Relaxed crystal structures

CeMg2Ni8B (R-3m), relaxed in r2SCAN:
{"group": "R-3m", "cell": {"a": 4.846, "c": 21.819}, "sites": [["Ce", "3a", 0, 0, 0], ["Mg", "6c", 0, 0, 0.1426], ["Ni", "6c", 0, 0, 0.3322], ["Ni", "18h", 0.1648, 0.8352, 0.4262], ["B", "3b", 0, 0, 0.5]]}

ScMg2Ni7B2 (R-3m), relaxed in r2SCAN:
{"group": "R-3m", "cell": {"a": 4.877, "c": 20.437}, "sites": [["Sc", "3a", 0, 0, 0], ["Mg", "6c", 0, 0, 0.1462], ["B", "6c", 0, 0, 0.3332], ["Ni", "18h", 0.1657, 0.8343, 0.4022], ["Ni", "3b", 0, 0, 0.5]]}

LiNi2B (R-3m), relaxed in r2SCAN:
{"group": "R-3m", "cell": {"a": 4.881, "c": 17.7}, "sites": [["Li", "3a", 0, 0, 0], ["Li", "6c", 0, 0, 0.1378], ["B", "6c", 0, 0, 0.3315], ["Ni", "18h", 0.1638, 0.8362, 0.4119], ["B", "3b", 0, 0, 0.5]]}

Li3Ni6BeB2 (R-3m), relaxed in r2SCAN:
{"group": "R-3m", "cell": {"a": 4.886, "c": 18.83}, "sites": [["Li", "3a", 0, 0, 0], ["Li", "6c", 0, 0, 0.1401], ["B", "6c", 0, 0, 0.333], ["Ni", "18h", 0.1659, 0.8341, 0.4056], ["Be", "3b", 0, 0, 0.5]]}

Sc3Ni6SiB2 (R-3m), relaxed in r2SCAN:
{"group": "R-3m", "cell": {"a": 4.936, "c": 20.425}, "sites": [["Sc", "3a", 0, 0, 0], ["Sc", "6c", 0, 0, 0.1439], ["B", "6c", 0, 0, 0.3315], ["Ni", "18h", 0.1663, 0.8337, 0.4039], ["Si", "3b", 0, 0, 0.5]]}

ScMg2Ni6B2P (R-3m), relaxed in r2SCAN:
{"group": "R-3m", "cell": {"a": 4.897, "c": 19.973}, "sites": [["Sc", "3a", 0, 0, 0], ["Mg", "6c", 0, 0, 0.1452], ["B", "6c", 0, 0, 0.3307], ["Ni", "18h", 0.1651, 0.8349, 0.406], ["P", "3b", 0, 0, 0.5]]}
